Relaxed structures from a DFT study of gaseous SiH(OH); name: hydrido(hydroxo)silicon

They can include metastable forms and fragments. An ion may have rearranged or come apart. Learned potentials proposed many of the starting structures.

The neutral form of SiH(OH) (2 H, 1 O and 1 Si atoms, singlet), relaxed in ωB97X-D3(BJ):
4
pbc="F F F"
Si -0.479 -0.769 0.091
H 0.875 -1.409 0.378
O 0.133 0.757 -0.129
H -0.529 1.422 -0.34

The cation of SiH(OH) (2 H, 1 O and 1 Si atoms, charge +1, doublet), relaxed in ωB97X-D3(BJ):
4
pbc="F F F"
Si -0.232 -0.756 0.265
H 1.113 -1.418 0.335
O -0.122 0.732 -0.221
H -0.76 1.442 -0.379

The anion of SiH(OH) (2 H, 1 O and 1 Si atoms, charge -1, doublet), relaxed in ωB97X-D3(BJ):
4
pbc="F F F"
Si -0.486 -0.786 0.095
H 0.88 -1.445 0.386
O 0.17 0.824 -0.139
H -0.564 1.407 -0.341
